Relaxed structures from a DFT study of MoO2(NH3)Br2 adsorbed on Mo/N-terminated β-Mo2N(001)

They can include metastable forms and reference structures, such as a clean host or a free molecule. Learned potentials proposed many of the starting structures, and made any amorphous part.

A slab (Br2H3Mo73N37O2), relaxed in rev-vdW-DF2 with the first 72 atoms held:
117
Lattice="12.0037 0 0 -3.0009 9.0027 0 0 0 27.5" pbc="T T F"
Mo 1.511 1.5 6
Mo 7.512 1.5 6
Mo -1.49 4.501 6
Mo 4.511 4.501 6
Mo 1.51 7.502 6
Mo 7.512 7.502 6
N 0.01 0 6.094
N 6.012 0 6.094
N 3.011 3.001 6.094
N 9.013 3.001 6.094
N 0.01 6.002 6.094
N 6.012 6.002 6.094
Mo 4.511 1.5 6.189
Mo 10.513 1.5 6.189
Mo 1.511 4.501 6.189
Mo 7.512 4.501 6.189
Mo -1.49 7.502 6.189
Mo 4.511 7.502 6.189
Mo 3.011 0 7.997
Mo 9.013 0 7.997
Mo 0.01 3.001 7.997
Mo 6.012 3.001 7.997
Mo 3.011 6.002 7.997
Mo 9.013 6.002 7.997
N 1.511 1.5 8.091
N 7.512 1.5 8.091
N -1.49 4.501 8.091
N 4.511 4.501 8.091
N 1.51 7.502 8.091
N 7.512 7.502 8.091
Mo 0.01 0 8.185
Mo 6.012 0 8.185
Mo 3.011 3.001 8.185
Mo 9.013 3.001 8.185
Mo 0.01 6.002 8.185
Mo 6.012 6.002 8.185
Mo 4.511 1.5 9.993
Mo 10.513 1.5 9.993
Mo 1.511 4.501 9.993
Mo 7.512 4.501 9.993
Mo -1.49 7.502 9.993
Mo 4.511 7.502 9.993
N 3.011 0 10.088
N 9.013 0 10.088
N 0.01 3.001 10.088
N 6.012 3.001 10.088
N 3.011 6.002 10.088
N 9.013 6.002 10.088
Mo 1.511 1.5 10.182
Mo 7.512 1.5 10.182
Mo -1.49 4.501 10.182
Mo 4.511 4.501 10.182
Mo 1.51 7.502 10.182
Mo 7.512 7.502 10.182
Mo 0.01 0 11.99
Mo 6.012 0 11.99
Mo 3.011 3.001 11.99
Mo 9.013 3.001 11.99
Mo 0.01 6.002 11.99
Mo 6.012 6.002 11.99
N 4.511 1.5 12.084
N 10.513 1.5 12.084
N 1.511 4.501 12.084
N 7.512 4.501 12.084
N -1.49 7.502 12.084
N 4.511 7.502 12.084
Mo 3.011 0 12.178
Mo 9.013 0 12.178
Mo 0.01 3.001 12.178
Mo 6.012 3.001 12.178
Mo 3.011 6.002 12.178
Mo 9.013 6.002 12.178
N 9.001 3.008 14.043
N 5.995 6.015 14.046
N -2.991 9 14.032
N 6.005 0.001 14.052
Mo 1.49 1.492 14.128
Mo 7.513 1.521 14.116
N 3.012 3.002 14.05
Mo 10.508 4.473 14.147
N 0.019 5.988 14.053
Mo 7.53 7.514 14.128
Mo 4.504 4.502 14.16
Mo 1.516 7.499 14.16
Mo 4.519 1.513 14.263
Mo 10.521 1.494 14.25
Mo 1.537 4.523 14.253
Mo 7.509 4.525 14.253
Mo -1.498 7.484 14.26
Mo 4.476 7.48 14.254
Mo 3.024 0.007 15.964
Mo 3.043 3.019 16.046
Mo 6.006 3.002 15.974
Mo 0.012 6.045 16.041
Mo 3.015 6.011 15.967
Mo 6.001 5.972 16.035
Mo 9.013 6.003 15.965
Mo 2.961 8.99 16.046
Mo 9.031 0.051 16.09
Mo 0 2.979 16.077
Mo 9.077 2.976 16.113
Mo 11.946 0.065 16.176
N 1.574 1.484 16.223
N 7.444 1.517 16.213
N -1.478 4.554 16.244
N 7.513 7.44 16.25
N 4.5 4.518 16.356
N 1.514 7.49 16.363
O 9.074 0.124 18.081
O 11.916 0.12 18.147
Mo 10.478 1.332 18.08
Br 0.296 3.256 18.666
Br 8.706 3.289 18.696
N 10.484 0.908 20.327
H 11.31 0.323 20.486
H 9.644 0.359 20.529
H 10.515 1.716 20.952

A slab (Br2H3Mo73N37O2), relaxed in rev-vdW-DF2 with the first 72 atoms held:
117
Lattice="12.0037 0 0 -3.0009 9.0027 0 0 0 27.5" pbc="T T F"
Mo 1.511 1.5 6
Mo 7.512 1.5 6
Mo -1.49 4.501 6
Mo 4.511 4.501 6
Mo 1.51 7.502 6
Mo 7.512 7.502 6
N 0.01 0 6.094
N 6.012 0 6.094
N 3.011 3.001 6.094
N 9.013 3.001 6.094
N 0.01 6.002 6.094
N 6.012 6.002 6.094
Mo 4.511 1.5 6.189
Mo 10.513 1.5 6.189
Mo 1.511 4.501 6.189
Mo 7.512 4.501 6.189
Mo -1.49 7.502 6.189
Mo 4.511 7.502 6.189
Mo 3.011 0 7.997
Mo 9.013 0 7.997
Mo 0.01 3.001 7.997
Mo 6.012 3.001 7.997
Mo 3.011 6.002 7.997
Mo 9.013 6.002 7.997
N 1.511 1.5 8.091
N 7.512 1.5 8.091
N -1.49 4.501 8.091
N 4.511 4.501 8.091
N 1.51 7.502 8.091
N 7.512 7.502 8.091
Mo 0.01 0 8.185
Mo 6.012 0 8.185
Mo 3.011 3.001 8.185
Mo 9.013 3.001 8.185
Mo 0.01 6.002 8.185
Mo 6.012 6.002 8.185
Mo 4.511 1.5 9.993
Mo 10.513 1.5 9.993
Mo 1.511 4.501 9.993
Mo 7.512 4.501 9.993
Mo -1.49 7.502 9.993
Mo 4.511 7.502 9.993
N 3.011 0 10.088
N 9.013 0 10.088
N 0.01 3.001 10.088
N 6.012 3.001 10.088
N 3.011 6.002 10.088
N 9.013 6.002 10.088
Mo 1.511 1.5 10.182
Mo 7.512 1.5 10.182
Mo -1.49 4.501 10.182
Mo 4.511 4.501 10.182
Mo 1.51 7.502 10.182
Mo 7.512 7.502 10.182
Mo 0.01 0 11.99
Mo 6.012 0 11.99
Mo 3.011 3.001 11.99
Mo 9.013 3.001 11.99
Mo 0.01 6.002 11.99
Mo 6.012 6.002 11.99
N 4.511 1.5 12.084
N 10.513 1.5 12.084
N 1.511 4.501 12.084
N 7.512 4.501 12.084
N -1.49 7.502 12.084
N 4.511 7.502 12.084
Mo 3.011 0 12.178
Mo 9.013 0 12.178
Mo 0.01 3.001 12.178
Mo 6.012 3.001 12.178
Mo 3.011 6.002 12.178
Mo 9.013 6.002 12.178
N 0.006 0.007 14.042
N 6.014 0 14.046
N 3.026 2.993 14.043
N 8.998 3.01 14.043
N 0.014 5.995 14.042
N 6.01 6.002 14.045
Mo 1.501 1.477 14.129
Mo -1.481 4.524 14.128
Mo 1.495 7.485 14.119
Mo 7.527 7.519 14.117
Mo 4.55 1.532 14.246
Mo 7.507 1.502 14.157
Mo 4.517 4.499 14.157
Mo 7.471 4.467 14.244
Mo 10.513 1.503 14.259
Mo 1.509 4.499 14.258
Mo -1.49 7.503 14.269
Mo 4.512 7.502 14.256
Mo 6.048 0.005 16.042
Mo 0.011 3.003 15.953
Mo 2.998 3.038 16.032
Mo 6.012 3.001 15.964
Mo 9.023 2.963 16.032
Mo 3.024 6.005 15.966
Mo 5.975 5.995 16.042
Mo 9.029 6.03 16.026
Mo -0.004 8.976 16.025
Mo 6 9 15.966
N 1.515 1.551 16.234
N 10.508 4.449 16.233
Mo -0.054 6.053 16.218
N 1.57 7.488 16.215
N 7.451 7.515 16.213
Mo -2.925 8.954 16.218
N 7.507 1.513 16.348
N 4.515 4.487 16.348
Mo -1.505 7.489 18.045
O -0.138 6.146 18.192
O -2.831 8.873 18.192
Br 3.37 0.324 18.585
Br 8.643 5.664 18.588
N -1.467 7.521 20.32
H -0.555 7.176 20.631
H -1.595 8.481 20.647
H -2.199 6.933 20.725
